Relaxed surfaces of Cs5SiAs2Bi (P21/m)

Miller indices refer to the conventional cell with roughly a = 9.3 Å, b = 6.0 Å, c = 14.1 Å, beta = 98.9°. A slab's termination, or an adsorbate's site, needn't be the most stable one. Unless it was free, the lattice is the bulk crystal's, which may come from another functional.

A (20-1) slab (12 As, 6 Bi, 30 Cs and 6 Si atoms), relaxed in r2SCAN with the first 28 atoms held:
54
Lattice="6.1046 0 0 0 27.7326 0 0 0 33.0714" pbc="T T F"
Cs 1.526 25.992 12.778
As 1.526 15.858 13.766
Cs 4.578 18.238 13.825
Cs 4.578 3.972 14.229
As 4.578 11.117 14.192
As 1.526 1.571 14.292
Cs 1.526 8.717 14.255
Cs 1.526 22.183 14.658
As 4.578 24.563 14.718
Cs 4.578 14.429 15.706
Cs 4.578 0.242 16.144
Si 1.526 2.628 16.318
Bi 1.526 5.281 16.256
Cs 4.578 7.779 16.457
Cs 1.526 18.383 16.614
Bi 4.578 20.881 16.815
Si 4.578 23.534 16.753
Cs 1.526 25.92 16.927
Cs 1.526 11.733 17.365
As 1.526 1.599 18.353
Cs 4.578 3.979 18.413
Cs 4.578 17.446 18.817
Cs 1.526 22.19 18.843
As 4.578 24.591 18.779
As 1.526 15.045 18.88
Cs 1.526 7.924 19.246
As 4.578 10.305 19.306
Cs 4.578 0.17 20.294
Cs 1.526 12.608 8.456
Cs 4.578 17.975 9.219
Cs 1.526 8.704 9.814
As 1.526 15.752 9.789
As 4.578 11.09 10.132
Cs 4.578 14.512 11.594
Bi 1.526 19.554 11.613
Si 1.526 16.888 11.729
Cs 4.578 21.796 12.012
Cs 1.526 4.965 12.182
Bi 4.578 7.38 12.164
Si 4.578 10.049 12.155
Cs 1.526 12.454 12.403
Cs 4.578 13.708 20.669
Si 1.526 16.114 20.917
Bi 1.526 18.783 20.908
Cs 4.578 21.197 20.889
Cs 1.526 4.367 21.06
Si 4.578 9.274 21.342
Bi 4.578 6.609 21.459
Cs 1.526 11.651 21.478
As 1.526 15.072 22.939
As 4.578 10.411 23.283
Cs 4.578 17.458 23.257
Cs 1.526 8.187 23.852
Cs 4.578 13.554 24.615
